Relaxed structures from a DFT study of an adlayer of C2H5 on Mo(110)

They can include metastable forms and reference structures, such as a clean host or a free molecule. Learned potentials proposed many of the starting structures, and made any amorphous part.

A slab (C22H55Mo64), relaxed in rev-vdW-DF2 with the first 32 atoms held:
141
Lattice="10.9074 0 0 -3.6358 10.2836 0 0 0 25" pbc="T T F"
Mo 0 0 6
Mo 2.727 0 6
Mo 5.454 0 6
Mo 8.181 0 6
Mo -0.909 2.571 6
Mo 1.818 2.571 6
Mo 4.545 2.571 6
Mo 7.272 2.571 6
Mo -1.818 5.142 6
Mo 0.909 5.142 6
Mo 3.636 5.142 6
Mo 6.363 5.142 6
Mo -2.727 7.713 6
Mo 0 7.713 6
Mo 2.727 7.713 6
Mo 5.454 7.713 6
Mo 0.909 1.285 8.226
Mo 3.636 1.285 8.226
Mo 6.363 1.285 8.226
Mo 9.089 1.285 8.226
Mo 0 3.856 8.226
Mo 2.727 3.856 8.226
Mo 5.454 3.856 8.226
Mo 8.181 3.856 8.226
Mo -0.909 6.427 8.226
Mo 1.818 6.427 8.226
Mo 4.545 6.427 8.226
Mo 7.272 6.427 8.226
Mo -1.818 8.998 8.226
Mo 0.909 8.998 8.226
Mo 3.636 8.998 8.226
Mo 6.363 8.998 8.226
Mo 5.472 0.026 10.395
Mo 8.168 0.014 10.436
Mo 7.287 2.598 10.418
Mo 0.918 5.135 10.442
Mo -1.798 5.185 10.38
Mo 0.012 7.763 10.393
Mo 2.72 0.008 10.48
Mo 9.989 2.547 10.462
Mo 1.806 2.568 10.484
Mo 4.54 2.604 10.472
Mo 3.674 5.119 10.492
Mo 6.399 5.156 10.489
Mo -2.702 7.726 10.508
Mo 2.735 7.721 10.478
Mo 5.46 7.687 10.528
Mo 7.255 10.27 10.517
Mo 6.239 1.099 12.522
Mo 0.085 3.881 12.543
Mo 1.843 6.406 12.491
Mo 3.484 1.224 12.597
Mo 8.227 3.81 12.562
Mo -0.939 6.402 12.603
Mo 0.784 9.028 12.638
Mo 6.27 9.031 12.627
Mo 0.884 1.257 12.736
Mo 5.361 3.715 12.702
Mo 4.599 6.416 12.706
Mo 9.061 1.317 12.75
Mo 2.68 3.863 12.774
Mo 7.241 6.314 12.783
Mo -1.927 8.911 12.807
Mo 3.699 8.903 12.76
H 7.83 1.522 14.348
H 6.464 2.546 14.329
H 9.159 4.349 14.285
H 3.279 6.175 14.286
H 0.025 6.945 14.289
H 2.131 7.45 14.337
C 7.591 2.637 14.358
C -1.926 5.467 14.362
C 3.248 7.317 14.411
C -0.205 8.068 14.389
H 1.627 9.317 14.425
C 2.365 10.166 14.39
H 0.098 4.302 14.528
H 7.86 5.503 14.476
H -1.337 8.082 14.491
H 3.409 0.593 14.568
H 4.47 2.103 14.569
H 3.129 3.172 14.626
C 4.253 3.182 14.624
C 7.565 8.502 14.645
H 6.435 8.658 14.591
H 3.37 9.626 14.561
C 2.302 0.782 14.671
C 1.182 4.021 14.65
H 6.185 4.68 14.67
H 4.829 5.648 14.67
C 5.931 5.755 14.679
H 7.602 7.404 14.702
H 0.156 0.726 14.768
C 10.043 1.147 14.77
H -1.646 10.025 14.799
H -0.72 2.2 15.046
H 1.123 2.993 15.006
H 1.483 5.944 15.693
C 5.772 0.502 15.787
C 7.934 3.119 15.776
C 1.618 4.868 15.849
C -1.452 5.805 15.786
C 0.241 8.369 15.836
C 9.293 0.472 15.932
H 4.724 0.782 15.934
H 6.35 1.406 15.948
H 9.017 3.181 15.934
H -0.37 5.819 15.86
C 3.628 7.621 15.865
H 4.587 8.137 15.915
H 5.681 9.668 15.877
H 8.235 0.732 15.964
H 7.52 4.111 15.962
H 1.3 8.156 15.973
C 2.121 1.401 16.074
C 4.64 3.564 16.064
H 2.671 4.721 16.084
C 6.269 6.246 16.098
H -1.814 6.788 16.085
C -2.974 8.935 16.084
H 0.078 9.42 16.086
H 2.559 2.388 16.194
H 5.713 3.479 16.235
H 6.064 7.301 16.241
H 4.364 4.582 16.342
H -1.94 8.692 16.331
H -3.088 9.996 16.272
H 1.065 1.506 16.358
H 7.316 6.093 16.359
H 2.914 8.291 16.354
H 9.1 5.093 16.544
H 3.688 6.721 16.494
H 7.553 2.471 16.58
H -0.278 7.769 16.594
H 2.391 10.09 16.604
H 2.587 0.754 16.842
H 4.165 2.9 16.804
H 1.054 4.587 16.759
H 7.313 8.426 16.836
H 9.714 0.76 16.917
H 5.686 5.713 16.863

A slab (C22H55Mo64), relaxed in rev-vdW-DF2 with the first 32 atoms held:
141
Lattice="10.9074 0 0 -3.6358 10.2836 0 0 0 25" pbc="T T F"
Mo 0 0 6
Mo 2.727 0 6
Mo 5.454 0 6
Mo 8.181 0 6
Mo -0.909 2.571 6
Mo 1.818 2.571 6
Mo 4.545 2.571 6
Mo 7.272 2.571 6
Mo -1.818 5.142 6
Mo 0.909 5.142 6
Mo 3.636 5.142 6
Mo 6.363 5.142 6
Mo -2.727 7.713 6
Mo 0 7.713 6
Mo 2.727 7.713 6
Mo 5.454 7.713 6
Mo 0.909 1.285 8.226
Mo 3.636 1.285 8.226
Mo 6.363 1.285 8.226
Mo 9.089 1.285 8.226
Mo 0 3.856 8.226
Mo 2.727 3.856 8.226
Mo 5.454 3.856 8.226
Mo 8.181 3.856 8.226
Mo -0.909 6.427 8.226
Mo 1.818 6.427 8.226
Mo 4.545 6.427 8.226
Mo 7.272 6.427 8.226
Mo -1.818 8.998 8.226
Mo 0.909 8.998 8.226
Mo 3.636 8.998 8.226
Mo 6.363 8.998 8.226
Mo 2.701 0.024 10.372
Mo 5.46 0.001 10.383
Mo 8.194 0.01 10.444
Mo 4.571 2.581 10.43
Mo -0.021 7.721 10.429
Mo 5.466 7.694 10.447
Mo -0.877 2.565 10.477
Mo 1.788 2.578 10.497
Mo 7.27 2.592 10.451
Mo 0.892 5.142 10.465
Mo 3.639 5.123 10.482
Mo -1.805 5.152 10.496
Mo 6.36 5.157 10.503
Mo 2.727 7.688 10.456
Mo 8.164 7.7 10.508
Mo 7.272 10.273 10.505
Mo 3.667 1.185 12.467
Mo 0.871 9.034 12.492
Mo 3.549 9.001 12.532
Mo 9.037 1.281 12.588
Mo 8.205 3.819 12.588
Mo 2.746 3.897 12.557
Mo 6.34 1.268 12.697
Mo -0.78 6.359 12.691
Mo 4.542 6.43 12.711
Mo 1.889 6.49 12.711
Mo -1.846 9.007 12.689
Mo 6.269 9.074 12.739
Mo 1.033 1.274 12.757
Mo 5.412 3.732 12.763
Mo -0.023 3.807 12.814
Mo 7.154 6.382 12.763
H 3.613 0.624 14.33
C 1.894 8.423 14.288
C 2.5 0.373 14.435
H 3.016 2.786 14.371
H 6.464 3.32 14.443
H 8.218 6.835 14.441
H 4.904 7.615 14.408
H 3.028 8.561 14.418
H -1.039 9.533 14.438
H 9.534 1.258 14.532
C 7.101 4.269 14.512
H 6.377 5.108 14.529
H -0.945 7.259 14.457
H 1.788 7.325 14.506
C 5.981 7.283 14.504
C -1.986 7.707 14.487
C 9.752 0.142 14.606
H 4.615 2.215 14.61
C 4.045 3.156 14.606
H -0.898 4.052 14.595
C -0.705 5.165 14.602
H 4.189 5.389 14.621
H 6.506 8.286 14.572
H 1.255 1.865 14.658
C 0.654 2.786 14.743
H 2.516 5.144 14.714
H -1.747 5.43 14.747
C 3.248 5.971 14.68
H 10.842 0.174 14.777
H 6.972 0.087 14.89
C 6.704 1.149 14.944
H 7.673 1.671 14.937
H 1.445 3.532 14.905
H 1.036 10.064 15.402
C 1.301 9.027 15.553
H 0.405 8.476 15.849
H 4.638 9.294 15.837
C 2.308 0.693 15.941
C 7.636 4.131 15.949
C 0.054 5.54 15.871
H 0.225 6.621 15.922
C 6.122 6.755 15.938
C 5.479 9.99 15.942
H 1.033 5.06 15.955
C 3.187 6.676 16.046
C -2.09 8.072 15.978
H 2.416 1.759 16.145
C -0.055 2.62 16.109
H 8.126 3.163 16.095
C 3.968 3.624 16.073
H 5.511 5.864 16.082
H 3.678 7.655 16.073
H -0.977 3.193 16.218
H 8.365 4.905 16.215
H 7.142 6.475 16.182
H -3.017 8.61 16.206
H 1.322 0.387 16.304
C 6.109 1.4 16.332
H -0.308 1.581 16.327
H 3.028 4.136 16.309
H -1.268 8.703 16.311
H 5.056 1.125 16.447
H 4.786 4.292 16.371
H 2.161 6.831 16.388
H 1.998 8.992 16.406
H 8.743 0.564 16.519
H 3.058 0.179 16.56
H 6.182 2.443 16.637
H -2.06 7.174 16.617
H 6.23 9.496 16.577
H 6.833 4.212 16.697
H 5.795 7.492 16.686
H 4.024 2.765 16.753
H -0.507 5.271 16.785
H 3.666 6.066 16.824
H 0.614 2.946 16.924
H 6.659 0.814 17.095

A slab (C22H55Mo64), relaxed in rev-vdW-DF2 with the first 32 atoms held:
141
Lattice="10.9074 0 0 -3.6358 10.2836 0 0 0 25" pbc="T T F"
Mo 0 0 6
Mo 2.727 0 6
Mo 5.454 0 6
Mo 8.181 0 6
Mo -0.909 2.571 6
Mo 1.818 2.571 6
Mo 4.545 2.571 6
Mo 7.272 2.571 6
Mo -1.818 5.142 6
Mo 0.909 5.142 6
Mo 3.636 5.142 6
Mo 6.363 5.142 6
Mo -2.727 7.713 6
Mo 0 7.713 6
Mo 2.727 7.713 6
Mo 5.454 7.713 6
Mo 0.909 1.285 8.226
Mo 3.636 1.285 8.226
Mo 6.363 1.285 8.226
Mo 9.089 1.285 8.226
Mo 0 3.856 8.226
Mo 2.727 3.856 8.226
Mo 5.454 3.856 8.226
Mo 8.181 3.856 8.226
Mo -0.909 6.427 8.226
Mo 1.818 6.427 8.226
Mo 4.545 6.427 8.226
Mo 7.272 6.427 8.226
Mo -1.818 8.998 8.226
Mo 0.909 8.998 8.226
Mo 3.636 8.998 8.226
Mo 6.363 8.998 8.226
Mo 2.728 0.016 10.404
Mo 8.19 0.027 10.434
Mo 4.584 2.571 10.438
Mo 2.71 7.704 10.436
Mo 5.459 7.695 10.399
Mo 1.826 10.28 10.421
Mo 10.9 0.006 10.47
Mo 1.806 2.573 10.472
Mo 7.287 2.588 10.513
Mo 9.99 2.586 10.476
Mo 3.619 5.118 10.464
Mo 6.41 5.141 10.458
Mo 0.913 5.166 10.462
Mo 0 7.694 10.497
Mo 8.174 7.708 10.487
Mo -1.816 5.159 10.551
Mo 3.661 1.197 12.499
Mo 4.604 6.426 12.481
Mo 3.59 9.017 12.511
Mo 0.98 1.301 12.646
Mo 2.769 3.859 12.601
Mo 0.913 8.937 12.572
Mo 6.27 9.043 12.602
Mo 6.331 1.189 12.74
Mo 9.159 1.271 12.725
Mo 5.452 3.772 12.743
Mo 0.104 3.894 12.713
Mo 8.137 3.884 12.692
Mo -0.874 6.438 12.707
Mo -1.811 8.955 12.656
Mo 7.143 6.514 12.807
Mo 1.953 6.37 13.012
H 3.372 0.533 14.303
C 2.253 8.44 14.27
C 2.237 0.581 14.381
C 9.744 2.964 14.433
H 4.56 6.968 14.393
H 4.304 2.015 14.503
H 8.892 2.227 14.51
H 2.957 3.138 14.478
H 9.173 3.944 14.464
H 0.584 4.51 14.479
C 6.997 4.536 14.537
C 0.209 5.595 14.462
C 5.641 7.287 14.51
H 7.734 7.32 14.513
C -2.096 7.626 14.505
H 5.474 8.381 14.49
H 7.079 9.46 14.466
H -1.576 9.759 14.493
C 10.056 0.085 14.575
C 4.093 3.1 14.566
H 5.865 4.452 14.57
H 7.07 5.646 14.624
H -1.571 6.636 14.567
H 2.542 7.404 14.607
H 0.111 8.612 14.561
H 3.169 9.043 14.562
H -0.037 0.805 14.742
H 1.26 6.045 14.664
H 7.669 1.119 14.889
C 6.578 1.18 14.988
H 6.373 2.256 14.971
H 3.95 5.398 14.973
C 1.07 8.892 15.082
C 2.932 5.677 15.222
H 1.072 9.964 15.249
H 2.412 4.736 15.435
C 2.092 1.072 15.838
C -0.513 2.876 15.83
H 4.819 9.534 15.842
H 1.991 2.158 15.9
H 0.444 3.398 15.885
C -0.199 5.784 15.944
C -2.02 8.204 15.945
C 5.679 10.211 15.909
C 7.42 4.13 15.972
C 5.932 6.948 15.992
H -0.301 1.85 16.115
H 7.676 3.072 16.078
C 4.364 3.392 16.067
H -1.222 5.459 16.146
H 1.01 8.374 16.051
H -2.831 8.924 16.102
H -0.134 6.836 16.225
H 6.992 6.833 16.229
H -1.084 8.727 16.17
H 1.222 0.631 16.338
H 8.925 0.875 16.294
H 4.69 4.407 16.3
H 8.291 4.713 16.286
H 5.452 6.01 16.279
C 6.266 0.667 16.399
H 2.974 0.788 16.44
H 3.432 7.468 16.441
H 5.134 2.721 16.451
C 2.916 6.501 16.52
H 9.745 3.281 16.619
H 0.457 5.226 16.625
H 2.891 9.893 16.555
H 5.212 0.775 16.694
H 3.465 3.22 16.682
H 6.639 4.351 16.71
H -2.142 7.425 16.713
H 5.541 7.722 16.666
H 6.347 9.812 16.697
H 1.905 6.712 16.887
H 6.848 1.239 17.151
H 3.423 5.938 17.326
